Relaxed point defects in YInS3 (Cmc21)

Each is one defect in a periodic cell, named by the atoms that it adds and removes. Nearby atoms may have rearranged, and its site needn't be the most stable one. Unless it was free, the lattice is the bulk crystal's, which may come from another functional.

One S vacancy (In12S35Y12), relaxed in HSE06+D3(BJ):
59
Lattice="12.0034 0 0 0 0 -12.9213 -6.0017 9.5927 6.4606" pbc="T T T"
S 6.002 1.923 -11.619
S 1.938 2.029 -11.544
S 10.065 2.029 -11.544
In 6.002 1.845 -9.222
In 1.572 1.773 -9.135
In 10.431 1.773 -9.135
S 3.855 1.062 -8.208
S 8.149 1.062 -8.208
S -1.928 4.145 -8.061
S 1.928 4.145 -8.061
S 6.002 4.138 -8.076
Y 3.974 3.176 -6.485
Y 8.03 3.176 -6.485
Y 0 3.498 -6.304
In -3.996 7.581 -6.017
In 3.996 7.581 -6.017
In 0 7.722 -6.002
S 1.918 2 -5.236
S 6.002 2.008 -5.185
S 10.085 2 -5.236
S 6.002 8.468 -4.914
S -2.03 8.56 -4.92
S 2.03 8.56 -4.92
S 3.938 5.351 -4.795
S 8.065 5.351 -4.795
S 0 5.506 -4.683
Y 6.002 6.269 -3.221
Y -2.039 6.471 -3.107
Y 2.039 6.471 -3.107
In 1.991 2.01 -2.836
In 6.002 1.997 -2.789
In 10.012 2.01 -2.836
S -4.106 7.7 -1.958
S 4.106 7.7 -1.958
S 0 7.692 -1.908
S 0 1.086 -1.735
S 3.98 1.066 -1.74
S 8.024 1.066 -1.74
S -2.032 4.223 -1.579
S 2.032 4.223 -1.579
S 6.002 4.187 -1.51
Y 0 3.207 0.026
Y 3.966 3.131 0.09
Y 8.037 3.131 0.09
In -4.008 7.617 0.439
In 4.008 7.617 0.439
In 0 7.702 0.484
S 0 5.429 1.607
S 3.998 5.377 1.619
S 8.006 5.377 1.619
S -2.031 8.537 1.572
S 2.031 8.537 1.572
S 6.002 8.523 1.553
Y 6.002 6.335 3.247
Y -1.995 6.333 3.26
Y 1.995 6.333 3.26
S -4.002 7.545 4.523
S 4.002 7.545 4.523
S 0 7.568 4.537
